Relaxed surfaces of TiPt7 (I4/mmm)

Miller indices refer to the conventional cell with roughly a = 4.0 Å, c = 15.9 Å. A slab's termination, or an adsorbate's site, needn't be the most stable one. Unless it was free, the lattice is the bulk crystal's, which may come from another functional.

A (001) slab (7 Pt and 1 Ti atoms), relaxed in RPBE with the first 4 atoms held:
8
Lattice="3.9798 0 0 0 3.9798 0 0 0 20.6707" pbc="T T F"
Pt 1.99 0 6.157
Pt 0 1.99 6.157
Ti 0 0 8.016
Pt 1.99 1.99 8.016
Pt 1.99 0 9.94
Pt 0 1.99 9.94
Pt 1.99 1.99 11.889
Pt 0 0 12.048

A (001) slab with OH added as an adsorbate (1 H, 1 O, 14 Pt and 2 Ti atoms), relaxed in RPBE with the first 8 atoms held:
18
Lattice="3.9798 3.9798 0 -3.9798 3.9798 0 0 0 20.6707" pbc="T T F"
Pt 0 1.99 6.157
Pt -1.99 3.98 6.157
Pt 1.99 3.98 6.157
Pt 0 5.97 6.157
Ti 0 0 8.016
Pt -1.99 1.99 8.016
Pt 1.99 1.99 8.016
Ti 0 3.98 8.016
Pt 0.009 2.003 9.939
Pt -1.982 3.99 9.938
Pt 2.005 3.975 9.941
Pt 0.001 5.976 9.93
Pt 1.977 5.964 11.869
Pt 2.033 2.056 11.959
Pt -0.015 3.977 12.029
Pt 3.871 3.875 12.148
O -2.958 4.958 13.51
H -2.273 4.328 13.821

A (001) slab with OH added as an adsorbate (1 H, 1 O, 14 Pt and 2 Ti atoms), relaxed in RPBE with the first 8 atoms held:
18
Lattice="3.9798 3.9798 0 -3.9798 3.9798 0 0 0 20.6707" pbc="T T F"
Pt 0 0 6.131
Pt 0 3.98 6.131
Pt -1.99 1.99 6.289
Pt 1.99 1.99 6.289
Pt 0 1.99 8.239
Pt -1.99 3.98 8.239
Pt 1.99 3.98 8.239
Pt 0 5.97 8.239
Ti 0.034 4.014 10.14
Ti 0.015 0.015 10.179
Pt 1.927 1.927 10.164
Pt -1.961 2.019 10.158
Pt 2.032 4.001 11.989
Pt 0.021 6.012 11.989
Pt 0.082 2.047 12.093
Pt -1.933 4.062 12.093
O -1.157 2.823 13.688
H -1.841 2.139 13.841

A (001) slab with OH added as an adsorbate (1 H, 1 O, 14 Pt and 2 Ti atoms), relaxed in RPBE with the first 8 atoms held:
18
Lattice="3.9798 3.9798 0 -3.9798 3.9798 0 0 0 20.6707" pbc="T T F"
Pt 0 0 6.131
Pt 0 3.98 6.131
Pt -1.99 1.99 6.289
Pt 1.99 1.99 6.289
Pt 0 1.99 8.239
Pt -1.99 3.98 8.239
Pt 1.99 3.98 8.239
Pt 0 5.97 8.239
Pt -1.92 1.99 10.157
Pt 1.966 1.99 10.152
Ti -0.029 3.985 10.183
Ti 3.951 3.975 10.183
Pt -2.05 3.973 12.02
Pt 1.93 3.987 12.02
Pt -0.027 5.97 11.998
Pt -0.093 1.99 12.102
O 1.081 1.99 13.814
H 0.456 1.99 14.565
